Relaxed structures from a DFT study of F on O's site in a stack of amorphous SiO2 between TiN(001) electrodes with 1.7 more O per nm²

They can include metastable forms and reference structures, such as a clean host or a free molecule. Learned potentials proposed many of the starting structures, and made any amorphous part.

A periodic cell (FN65O91Si44Ti65, net moment 1 μB), relaxed in r2SCAN:
266
Lattice="10.79 0 0 0 10.79 0 -0.142 -1.2255 29.3194" pbc="T T T"
N 4.899 5.177 0.039
N 2.387 6.897 0.026
N 3.998 9.342 0.047
N 1.545 0.217 0.112
Ti 3.624 0.572 0.096
N 5.736 1.043 0.121
Ti 7.818 1.397 0.132
N 9.921 1.869 0.098
N 3.228 2.702 0.052
Ti 9.568 3.962 0.086
N 0.768 4.358 0.057
Ti 4.424 7.331 0.053
N 6.58 7.716 0.114
N 10.683 8.529 0.138
N 8.244 10.188 0.062
Ti 1.192 2.293 0.197
Ti 2.815 4.772 0.161
N 9.024 6.039 0.156
Ti 8.642 8.131 0.217
Ti 10.284 10.615 0.226
N 5.338 3.13 2.122
N 2.83 4.791 2.142
Ti 4.936 5.193 2.134
N 6.978 5.608 2.127
N 4.474 7.267 2.14
Ti 1.598 0.163 2.207
N 3.663 0.63 2.152
Ti 5.73 1.053 2.164
N 7.803 1.478 2.16
Ti 9.873 1.908 2.209
N 1.181 2.293 2.167
Ti 3.308 2.704 2.158
N 9.455 3.953 2.152
Ti 0.718 4.404 2.191
Ti 9.04 5.995 2.198
N 0.335 6.444 2.158
Ti 2.412 6.912 2.17
Ti 6.525 7.665 2.19
N 8.636 8.104 2.196
Ti 10.763 8.492 2.223
N 1.992 8.933 2.164
Ti 4.04 9.345 2.157
N 6.137 9.765 2.15
Ti 8.2 10.199 2.207
N 10.292 10.594 2.201
Ti 7.381 3.547 2.281
Ti 3.676 0.636 4.237
N 1.595 0.21 4.3
N 5.728 1.044 4.28
Ti 7.798 1.439 4.305
N 9.889 1.88 4.321
Ti 1.191 2.293 4.314
N 3.25 2.707 4.268
Ti 5.297 3.13 4.321
N 7.399 3.549 4.294
Ti 9.489 3.968 4.269
N 0.759 4.377 4.299
Ti 2.833 4.789 4.257
N 4.904 5.202 4.268
Ti 6.96 5.629 4.26
N 9.053 6.026 4.309
Ti 0.347 6.447 4.303
N 2.408 6.869 4.288
Ti 4.48 7.274 4.283
N 6.555 7.694 4.298
Ti 8.638 8.102 4.321
N 10.724 8.502 4.306
N 4.071 9.352 4.291
Ti 6.157 9.754 4.298
N 8.219 10.169 4.306
Ti 10.292 10.572 4.304
Ti 1.996 8.933 4.369
N 10.303 -0.206 6.427
Ti 1.628 0.209 6.412
N 3.674 0.646 6.442
Ti 5.729 1.043 6.394
N 7.815 1.47 6.438
Ti 9.887 1.892 6.354
N 1.167 2.291 6.382
Ti 3.221 2.696 6.361
N 5.33 3.137 6.408
Ti 7.443 3.578 6.403
Ti 0.702 4.373 6.418
N 2.83 4.788 6.412
Ti 4.942 5.224 6.399
Ti 9.033 5.976 6.421
Ti 2.429 6.865 6.402
N 4.487 7.282 6.431
Ti 6.549 7.66 6.401
N 8.642 8.085 6.42
Ti 10.727 8.492 6.409
Ti 4.093 9.378 6.415
N 6.156 9.759 6.426
Ti 8.209 10.174 6.399
N 9.471 3.933 6.476
N 6.982 5.612 6.451
N 0.339 6.433 6.462
N 2.013 8.93 6.451
Ti 10.281 -0.347 8.445
Ti 7.756 1.442 8.43
Ti 1.271 2.294 8.396
N 3.242 2.747 8.397
Ti 5.304 3.148 8.379
Ti 2.854 4.779 8.434
Ti 8.633 8.066 8.413
N 1.611 0.207 8.493
N 5.763 1.073 8.527
N 7.393 3.552 8.531
N 0.74 4.316 8.457
N 4.896 5.211 8.546
N 2.455 6.857 8.508
Ti 4.484 7.283 8.47
N 6.559 7.675 8.46
Ti 2.027 8.955 8.469
N 4.08 9.407 8.51
N 8.248 10.169 8.484
N 9.041 6.032 8.557
N 10.718 8.485 8.557
Ti 6.177 9.78 8.582
Ti 3.723 0.707 8.716
Ti 0.386 6.447 8.658
Ti 9.405 4.094 8.836
Ti 6.918 5.646 8.796
N 9.843 1.772 9.039
O 6.39 9.608 10.443
O 1.181 2.1 10.527
O 0.65 6.096 10.486
O 3.678 1.445 10.578
Si 10.46 1.456 10.606
O 10.535 -0.218 10.695
O 9.361 4.146 10.74
O 6.875 5.861 10.663
O 2.675 4.119 10.858
O 4.221 8.033 10.929
O 1.818 8.78 10.954
Si 2.642 2.472 11.229
Si 1.558 5.229 11.473
Si 5.501 8.933 11.544
Si 0.716 9.718 11.719
O 8.605 7.55 11.841
Si 2.894 7.874 11.87
O 9.898 2.014 12.011
Si 7.223 6.661 11.999
Si 9.92 3.661 12.17
O 2.49 6.355 12.191
O 0.614 4.309 12.411
O 1.486 0.048 12.531
O 6.159 7.782 12.452
O 4.992 10.099 12.542
O -0.038 8.736 12.711
O 2.556 2.315 12.857
Si 9.448 7.933 13.174
O 7.361 5.745 13.332
O 3.118 8.559 13.328
O 9.152 3.948 13.566
Si 2.094 0.994 13.683
O 9.825 6.517 13.877
Si 4.156 9.712 13.862
Si 8.688 5.37 14.174
O 8.673 8.878 14.245
O 3.346 0.227 14.364
O 0.956 1.206 14.805
O 5.14 9.169 15.006
O 8.424 5.393 15.767
Si 8.88 9.175 15.837
O 10.19 -0.638 16.035
Si 0.532 0.544 16.232
O 7.396 9.696 16.384
O 9.329 7.785 16.535
Si 5.778 9.325 16.482
O 1.988 0.204 16.94
Si 9.187 6.225 16.945
O 10.524 1.657 17.075
O 4.748 -0.391 17.221
O 5.691 7.863 17.201
O 10.547 5.402 17.278
F 1.634 7.354 17.564
Si 3.267 -0.128 17.909
O 8.378 6.259 18.338
Si 10.306 1.93 18.646
O 2.841 9.309 18.646
Si 0.416 4.911 18.709
Si 5.433 7.253 18.684
Si 2.486 7.782 18.816
O 5.983 5.733 18.889
O 3.853 6.963 18.904
O 8.736 1.953 19.04
O 0.23 3.326 18.968
O 3.443 0.884 19.186
O 0.27 0.745 19.442
O 6.694 0.401 19.744
O 5.983 8.449 19.668
O 6.528 3.092 19.864
O 10.328 5.591 19.93
Si 8.823 6.174 19.895
Si 7.501 1.786 20.077
Si 6.328 4.699 20.108
O 1.643 7.609 20.171
O 8.8 7.639 20.519
Si 6.169 9.837 20.522
O 7.763 5.217 20.671
Si 3.426 0.453 20.776
O 2.242 5.091 20.92
Si 0.395 0.179 20.95
O 4.678 -0.567 21.081
O 5.09 4.894 21.123
O 10.084 9.792 21.092
O 1.966 -0.196 21.17
Si 1.864 6.63 21.433
O 8.085 1.658 21.605
Si 8.856 8.847 21.573
O 7.371 9.523 21.592
O 3.616 1.769 21.707
Si 3.661 5.156 21.795
O -0.079 1.311 22.009
O 3.337 6.726 22.204
O 0.644 6.87 22.418
Si 9.281 1.608 22.717
O 3.534 4.114 22.998
O 9.267 8.299 23.039
Si 3.619 2.508 23.146
O 9.226 5.719 23.114
O 9.437 3.076 23.363
Si 10.17 7.002 23.408
O 7.071 4.11 23.693
O 5.079 2.241 23.847
O 9.032 0.491 23.9
Si 8.665 4.405 23.858
O 2.276 2.121 23.969
Si 6.097 3.205 24.653
O -0.015 7.171 24.902
O 1.779 9.202 25.044
O 3.843 0.16 25.109
Si 1.388 2.188 25.314
Si 9.668 0.194 25.394
O 0.263 1.04 25.407
O 9.037 4.698 25.399
O 0.643 3.592 25.546
O 5.136 4.213 25.486
O 4.16 8.269 25.513
O 6.315 6.636 25.598
O 7.105 2.436 25.66
Si 3.215 9.546 25.672
Si 0.549 8.41 25.798
O 10.091 9.475 25.826
Si 10.176 4.17 26.402
Si 5.812 5.308 26.443
Si 5.304 7.616 26.431
O 8.596 0.619 26.551
Si 3.704 0.935 26.576
O 2.429 1.946 26.55
Si 7.948 2.076 26.996
O 3.231 -0.562 27.236
O 9.374 2.952 27.21
O 4.651 6.241 27.238
O 1.199 7.969 27.209
O 4.955 1.61 27.252
O 6.892 4.648 27.388
O -0.065 5.246 27.42
O 5.991 8.647 27.4
N 7.367 2.105 28.634
Ti 1.708 7.733 29.037
Ti 5.107 1.857 29.168
Ti 6.831 4.511 29.286
Ti 0.184 5.248 29.28
Ti 6.062 8.545 29.302

A periodic cell (FN65O91Si44Ti65, net moment 1 μB), relaxed in r2SCAN:
266
Lattice="10.79 0 0 0 10.79 0 -0.142 -1.2255 29.3194" pbc="T T T"
N 3.235 2.707 0.046
N 4.906 5.181 0.034
N 2.396 6.901 0.026
Ti 4.433 7.332 0.049
N 4.008 9.346 0.042
N 1.553 0.225 0.111
Ti 3.631 0.578 0.091
N 5.745 1.046 0.113
Ti 7.829 1.4 0.125
N 9.93 1.875 0.096
Ti 9.581 3.97 0.087
N 0.778 4.364 0.056
N 9.034 6.046 0.149
N 6.587 7.719 0.109
N 10.689 8.533 0.135
N 8.252 10.192 0.055
Ti 1.201 2.297 0.194
Ti 2.822 4.778 0.157
Ti 8.649 8.136 0.212
Ti 10.292 10.62 0.22
N 3.67 0.635 2.146
N 5.345 3.134 2.115
N 9.462 3.959 2.149
N 2.838 4.796 2.138
Ti 4.944 5.198 2.129
N 6.985 5.613 2.121
N 4.481 7.272 2.135
N 6.144 9.769 2.144
Ti 1.604 0.169 2.203
Ti 5.737 1.057 2.158
N 7.81 1.483 2.153
Ti 9.879 1.913 2.204
N 1.188 2.299 2.163
Ti 3.314 2.709 2.153
Ti 0.726 4.41 2.188
Ti 9.047 6.002 2.192
N 0.342 6.45 2.154
Ti 2.419 6.917 2.166
Ti 6.532 7.67 2.184
N 8.642 8.11 2.191
Ti 10.768 8.497 2.218
N 1.999 8.938 2.156
Ti 4.049 9.35 2.152
Ti 8.206 10.204 2.2
N 10.299 10.6 2.196
Ti 7.388 3.552 2.272
Ti 3.683 0.642 4.231
N 1.6 0.216 4.294
N 5.734 1.049 4.272
Ti 7.803 1.445 4.298
N 9.894 1.885 4.316
Ti 1.196 2.298 4.309
N 3.256 2.713 4.262
Ti 5.303 3.135 4.313
N 7.404 3.554 4.286
Ti 9.495 3.973 4.263
N 0.764 4.383 4.294
Ti 2.839 4.794 4.252
N 4.909 5.208 4.261
Ti 6.966 5.634 4.255
N 9.059 6.032 4.304
Ti 0.352 6.453 4.299
N 2.413 6.874 4.282
Ti 4.486 7.279 4.278
N 6.561 7.699 4.293
Ti 8.643 8.108 4.315
N 10.729 8.508 4.3
N 4.077 9.357 4.284
Ti 6.163 9.76 4.291
N 8.224 10.174 4.3
Ti 10.297 10.578 4.299
Ti 2.002 8.939 4.361
N 10.306 -0.2 6.42
Ti 1.632 0.215 6.405
N 3.678 0.652 6.436
Ti 5.733 1.048 6.386
N 7.819 1.476 6.43
Ti 9.891 1.898 6.351
N 1.172 2.297 6.375
Ti 3.226 2.701 6.354
N 5.334 3.142 6.4
Ti 7.447 3.583 6.396
Ti 0.706 4.379 6.411
N 2.834 4.794 6.405
Ti 4.946 5.23 6.391
N 6.985 5.618 6.445
Ti 9.036 5.982 6.414
Ti 2.433 6.871 6.396
N 4.49 7.288 6.425
Ti 6.553 7.669 6.395
N 8.645 8.091 6.414
Ti 10.73 8.499 6.402
N 2.017 8.936 6.443
Ti 4.097 9.384 6.409
N 6.16 9.765 6.42
Ti 8.212 10.18 6.394
N 9.475 3.94 6.47
N 0.343 6.44 6.456
Ti 10.283 -0.341 8.436
Ti 7.757 1.448 8.422
Ti 1.275 2.3 8.388
N 3.246 2.752 8.39
Ti 5.307 3.153 8.371
N 0.744 4.322 8.449
Ti 2.858 4.785 8.427
Ti 8.636 8.072 8.408
N 1.614 0.213 8.486
N 5.766 1.079 8.519
N 7.395 3.557 8.522
N 4.897 5.216 8.536
N 9.043 6.039 8.549
N 2.458 6.863 8.501
Ti 4.486 7.29 8.462
N 6.562 7.684 8.456
N 10.72 8.491 8.549
Ti 2.029 8.961 8.462
N 4.082 9.413 8.501
N 8.25 10.175 8.481
Ti 0.389 6.454 8.648
Ti 6.181 9.785 8.579
Ti 3.726 0.712 8.707
Ti 9.407 4.101 8.821
Ti 6.919 5.649 8.778
N 9.846 1.783 9.023
O 6.374 9.628 10.444
O 1.181 2.106 10.519
O 0.649 6.099 10.476
O 3.678 1.447 10.569
Si 10.458 1.467 10.592
O 6.861 5.857 10.647
O 10.529 -0.207 10.68
O 9.361 4.156 10.727
O 2.677 4.122 10.848
O 4.208 8.048 10.921
O 1.803 8.788 10.94
Si 2.643 2.475 11.22
Si 1.558 5.231 11.46
Si 5.486 8.945 11.541
Si 0.706 9.731 11.706
O 8.589 7.555 11.807
Si 2.878 7.88 11.854
O 9.893 2.023 11.997
Si 7.208 6.664 11.976
Si 9.92 3.669 12.155
O 2.488 6.358 12.177
O 0.615 4.313 12.4
O 6.148 7.785 12.436
O 1.47 0.06 12.523
O 4.973 10.1 12.551
O -0.059 8.753 12.693
O 2.559 2.318 12.848
Si 9.42 7.956 13.142
O 7.35 5.751 13.311
O 3.08 8.565 13.314
O 9.151 3.963 13.55
Si 2.075 1.007 13.677
O 9.804 6.547 13.857
Si 4.122 9.706 13.861
Si 8.681 5.385 14.147
O 8.625 8.91 14.192
O 3.314 0.221 14.368
O 0.922 1.25 14.779
O 5.09 9.124 14.999
O 8.432 5.409 15.745
Si 8.823 9.228 15.781
O 10.137 -0.591 15.973
Si 0.487 0.58 16.202
O 7.338 9.721 16.341
O 9.285 7.845 16.483
Si 5.736 9.282 16.473
O 1.941 0.277 16.911
Si 9.202 6.288 16.877
O 10.461 1.659 17.073
O 4.667 -0.491 17.228
O 10.64 5.569 17.15
O 5.727 7.822 17.199
Si 3.157 -0.264 17.868
O 8.457 6.258 18.302
O 2.55 9.107 18.301
F 1.907 4.823 18.431
Si 10.171 1.931 18.631
Si 0.346 4.914 18.553
Si 5.48 7.257 18.705
O 10.583 3.454 18.88
O 6.061 5.75 18.937
Si 2.432 7.645 18.938
O 8.618 1.756 19.033
O 3.917 7.019 18.996
O 3.38 0.634 19.215
O 0.298 0.918 19.494
O 6.055 8.464 19.654
O 10.527 5.79 19.79
Si 8.95 6.21 19.845
O 6.546 0.424 19.879
O 6.542 3.123 19.943
Si 7.438 1.762 20.144
Si 6.444 4.743 20.166
O 8.833 7.652 20.506
O 1.908 7.813 20.473
O 7.956 5.174 20.61
Si 6.133 9.796 20.591
Si 3.395 0.325 20.824
Si 0.363 0.233 20.96
O 2.443 5.226 20.986
O 10.014 9.874 21.005
O 4.612 -0.732 21.153
O 1.901 -0.223 21.219
O 5.29 5.05 21.258
O 8.078 1.657 21.648
Si 2.037 6.701 21.631
Si 8.87 8.865 21.555
O 7.364 9.49 21.633
O 3.656 1.658 21.716
Si 3.826 5.208 21.903
O -0.088 1.315 22.075
O 3.464 6.714 22.492
O 0.721 6.787 22.518
Si 9.268 1.621 22.762
O 3.651 4.036 22.967
O 9.371 8.331 22.998
Si 3.669 2.438 23.137
O 9.212 5.754 23.135
O 9.433 3.099 23.381
Si 10.203 7.005 23.429
O 7.071 4.118 23.712
O 9.013 0.508 23.947
O 5.124 2.179 23.861
Si 8.664 4.43 23.875
O 2.303 2.117 23.959
Si 6.109 3.185 24.66
O -0.041 7.184 24.944
O 1.774 9.201 25.05
O 3.845 0.151 25.106
Si 1.406 2.19 25.3
Si 9.676 0.207 25.427
O 0.276 1.045 25.409
O 9.048 4.715 25.413
O 0.655 3.593 25.531
O 5.132 4.183 25.489
O 4.152 8.262 25.52
O 6.3 6.618 25.583
O 7.128 2.438 25.669
Si 3.212 9.542 25.677
Si 0.55 8.419 25.823
O 10.098 9.49 25.866
Si 10.196 4.174 26.399
Si 5.804 5.292 26.435
Si 5.301 7.603 26.426
O 2.446 1.953 26.54
O 8.608 0.627 26.591
Si 3.715 0.935 26.571
Si 7.961 2.091 27.012
O 3.235 -0.558 27.237
O 4.968 1.605 27.247
O 9.391 2.961 27.213
O 4.649 6.229 27.235
O 1.216 7.978 27.224
O 6.892 4.646 27.381
O -0.034 5.245 27.417
O 5.999 8.631 27.39
N 7.376 2.125 28.648
Ti 1.722 7.737 29.052
Ti 5.112 1.862 29.164
Ti 6.84 4.513 29.281
Ti 0.193 5.256 29.276
Ti 6.067 8.548 29.292

A periodic cell (FN65O91Si44Ti65, net moment 1 μB), relaxed in r2SCAN:
266
Lattice="10.79 0 0 0 10.79 0 -0.142 -1.2255 29.3194" pbc="T T T"
N 2.38 6.923 0.033
Ti 6.204 9.794 0
N 1.539 0.228 0.111
Ti 3.619 0.595 0.1
N 5.73 1.069 0.132
Ti 7.814 1.423 0.143
N 9.914 1.888 0.114
N 3.219 2.725 0.058
Ti 9.558 3.984 0.094
N 0.761 4.378 0.066
N 4.893 5.199 0.052
Ti 4.411 7.359 0.065
N 6.575 7.739 0.128
N 10.686 8.553 0.141
N 3.986 9.365 0.053
N 8.24 10.209 0.077
Ti 1.182 2.314 0.209
Ti 2.809 4.788 0.172
N 9.019 6.058 0.171
Ti 8.636 8.148 0.23
Ti 10.277 10.633 0.239
N 5.33 3.145 2.137
Ti 4.929 5.208 2.146
N 6.972 5.623 2.14
Ti 1.593 0.174 2.217
N 3.657 0.645 2.159
Ti 5.723 1.069 2.176
N 7.797 1.492 2.173
Ti 9.867 1.924 2.225
N 1.176 2.307 2.179
Ti 3.301 2.718 2.169
N 9.449 3.968 2.164
Ti 0.712 4.418 2.202
N 2.824 4.806 2.154
Ti 9.035 6.009 2.21
N 0.329 6.459 2.17
Ti 2.406 6.931 2.182
N 4.468 7.283 2.151
Ti 6.518 7.68 2.202
N 8.632 8.119 2.207
Ti 10.763 8.508 2.234
N 1.988 8.948 2.19
Ti 4.03 9.361 2.166
N 6.13 9.781 2.164
Ti 8.195 10.214 2.221
N 10.287 10.609 2.214
Ti 7.375 3.561 2.297
Ti 3.67 0.644 4.246
N 1.589 0.218 4.313
N 5.721 1.052 4.294
Ti 7.792 1.447 4.318
N 9.883 1.887 4.335
Ti 1.186 2.3 4.328
N 3.244 2.714 4.283
Ti 5.29 3.137 4.337
N 7.393 3.556 4.309
Ti 9.484 3.976 4.285
N 0.753 4.384 4.313
Ti 2.827 4.795 4.273
N 4.897 5.21 4.281
Ti 6.953 5.637 4.271
N 9.047 6.034 4.323
Ti 0.342 6.455 4.313
N 2.402 6.877 4.301
Ti 4.472 7.283 4.295
N 6.549 7.702 4.312
Ti 8.632 8.109 4.335
N 10.719 8.509 4.319
N 4.065 9.361 4.305
Ti 6.15 9.762 4.313
N 8.213 10.176 4.32
Ti 10.286 10.579 4.318
Ti 1.991 8.942 4.388
N 10.296 -0.206 6.444
Ti 1.625 0.213 6.43
Ti 5.72 1.045 6.411
Ti 9.881 1.892 6.367
N 1.161 2.291 6.403
Ti 3.216 2.692 6.38
N 5.323 3.137 6.423
Ti 7.437 3.579 6.417
Ti 0.696 4.372 6.434
N 2.825 4.787 6.426
Ti 4.937 5.224 6.412
Ti 9.027 5.976 6.435
Ti 2.423 6.867 6.416
N 4.48 7.283 6.445
Ti 6.543 7.658 6.416
N 8.635 8.084 6.435
Ti 10.72 8.491 6.423
Ti 4.087 9.384 6.433
N 6.149 9.76 6.443
Ti 8.201 10.174 6.415
N 3.668 0.647 6.456
N 7.808 1.47 6.454
N 9.466 3.934 6.492
N 6.976 5.612 6.463
N 0.333 6.433 6.479
N 2.007 8.932 6.468
Ti 7.751 1.437 8.447
Ti 1.269 2.289 8.423
N 3.24 2.74 8.427
Ti 5.298 3.144 8.396
Ti 2.846 4.776 8.44
Ti 8.626 8.057 8.428
N 1.606 0.203 8.512
N 7.387 3.547 8.543
N 0.738 4.308 8.473
N 2.448 6.854 8.52
Ti 4.476 7.276 8.485
N 6.553 7.661 8.475
Ti 2.021 8.952 8.481
N 4.074 9.406 8.528
N 8.241 10.163 8.499
Ti 10.273 10.434 8.46
N 5.755 1.069 8.555
N 4.889 5.208 8.559
N 9.035 6.025 8.576
N 10.712 8.477 8.574
Ti 6.169 9.776 8.598
Ti 0.385 6.44 8.682
Ti 3.716 0.708 8.765
Ti 9.4 4.087 8.843
Ti 6.91 5.635 8.819
N 9.837 1.75 9.059
O 0.667 6.06 10.504
O 6.396 9.548 10.452
O 3.643 1.409 10.636
Si 10.448 1.423 10.627
O 1.164 2.073 10.562
O 10.53 -0.249 10.728
O 9.353 4.122 10.747
O 6.858 5.798 10.691
O 2.67 4.068 10.946
O 4.193 8.003 10.933
O 1.783 8.745 11.016
Si 2.607 2.425 11.31
Si 1.552 5.194 11.514
Si 5.494 8.876 11.544
Si 0.676 9.677 11.778
O 8.578 7.472 11.88
Si 2.881 7.843 11.9
O 9.874 1.981 12.024
Si 7.195 6.589 12.036
Si 9.9 3.627 12.176
O 2.475 6.327 12.236
O 0.583 4.288 12.443
O 6.122 7.712 12.459
O 5.011 10.052 12.539
O 1.439 -0.014 12.625
O 10.678 8.708 12.76
O 2.479 2.244 12.94
Si 9.401 7.862 13.221
O 7.331 5.692 13.387
O 3.135 8.526 13.354
O 9.117 3.886 13.566
Si 2.095 0.898 13.778
O 9.8 6.452 13.927
Si 4.192 9.671 13.869
Si 8.667 5.293 14.208
O 8.582 8.746 14.309
O 3.415 0.192 14.381
O 1.063 0.956 15.017
O 5.176 9.141 15.01
O 8.47 5.234 15.811
Si 8.786 9.058 15.898
O 10.2 9.873 16.045
Si 0.589 0.17 16.37
O 7.36 9.728 16.418
Si 5.786 9.199 16.495
O 9.041 7.681 16.703
O 0.061 5.702 16.864
Si 9.276 6.107 16.935
O 5.908 7.686 17.064
O 1.931 -0.383 17.169
O 10.586 1.261 17.223
Si 0.866 4.316 17.16
O 4.637 9.982 17.395
F 2.324 4.718 17.635
Si 3.212 -0.575 18.192
O 0.155 3.5 18.386
O 8.768 5.727 18.407
Si 5.529 7.166 18.541
Si 10.433 1.984 18.639
O 3.939 6.855 18.609
O 6.189 5.704 18.751
O 8.897 1.921 19.111
O 3.434 0.665 19.238
O 2.874 9.008 19.251
O 5.952 8.417 19.559
O 6.779 0.356 19.658
O 0.569 1.188 19.689
O 6.652 3.033 19.714
O 1.378 6.955 19.718
Si 2.923 7.452 19.709
Si 7.585 1.733 20.035
Si 6.343 4.614 19.959
Si 8.904 5.94 19.997
O 8.992 7.524 20.32
Si 6.242 9.792 20.433
O 10.274 5.22 20.465
O 4.915 4.643 20.693
O 7.654 5.205 20.737
O 2.086 4.736 20.835
Si 0.907 5.858 20.84
O 10.183 9.854 20.765
Si 3.498 0.438 20.867
Si 0.489 0.262 21.012
O 4.818 -0.538 21.137
O 3.526 6.828 21.154
O 2.032 -0.17 21.343
Si 9.041 8.811 21.307
Si 3.566 5.174 21.392
O 7.522 9.409 21.389
O 8.072 1.624 21.599
O 3.663 1.843 21.68
O 10.678 1.189 22.188
O 0.743 6.594 22.285
Si 9.225 1.615 22.755
O 3.617 4.357 22.802
O 9.551 8.341 22.773
Si 3.639 2.732 23.049
O 9.198 5.804 23.122
O 9.397 3.125 23.315
Si 10.3 6.989 23.273
O 7.063 4.199 23.715
O 5.056 2.402 23.803
Si 8.661 4.469 23.847
O 2.304 2.368 23.909
O 8.91 0.55 23.961
Si 6.094 3.287 24.662
O 0.099 7.244 24.761
O 1.821 9.279 25.018
O 3.871 0.235 25.09
Si 1.396 2.278 25.246
O 0.271 1.112 25.293
Si 9.676 0.254 25.384
O 9.041 4.743 25.389
O 0.631 3.657 25.543
O 5.13 4.276 25.514
O 4.191 8.333 25.504
O 6.332 6.689 25.625
O 7.089 2.474 25.658
Si 0.584 8.466 25.724
Si 3.252 9.618 25.653
O 10.12 9.524 25.767
Si 10.167 4.22 26.406
Si 5.314 7.671 26.444
O 2.419 1.997 26.492
Si 5.819 5.364 26.467
O 8.637 0.669 26.577
Si 3.702 1.004 26.556
Si 7.946 2.116 26.994
O 3.24 -0.5 27.218
O 9.363 3.004 27.214
O 4.652 6.3 27.25
O 1.188 7.999 27.155
O 4.939 1.675 27.26
O 6.896 4.689 27.404
O -0.078 5.29 27.432
O 5.993 8.699 27.419
N 7.363 2.132 28.634
Ti 1.687 7.763 28.98
Ti 5.102 1.881 29.175
Ti 6.824 4.53 29.301
Ti 0.182 5.268 29.294
